Relaxed structures from a DFT study of gaseous IrF5; name: iridium pentafluoride

They can include metastable forms and fragments. An ion may have rearranged or come apart. Learned potentials proposed many of the starting structures.

The cation of IrF5 (5 F and 1 Ir atoms, charge +1, quartet), relaxed in ωB97X-D3(BJ):
6
pbc="F F F"
Ir 0.093 0.104 -0.024
F -1.071 -1.209 0.27
F -0.788 1.397 0.884
F 1.275 -0.848 -1.007
F -0.638 0.727 -1.557
F 1.129 -0.17 1.434

The anion of IrF5 (5 F and 1 Ir atoms, charge -1, doublet), relaxed in ωB97X-D3(BJ):
6
pbc="F F F"
Ir 0.183 0.184 -0.004
F -1.153 -1.156 0.028
F -0.896 1.411 0.996
F 1.384 -0.921 -1.009
F -0.492 0.926 -1.636
F 0.973 -0.444 1.625
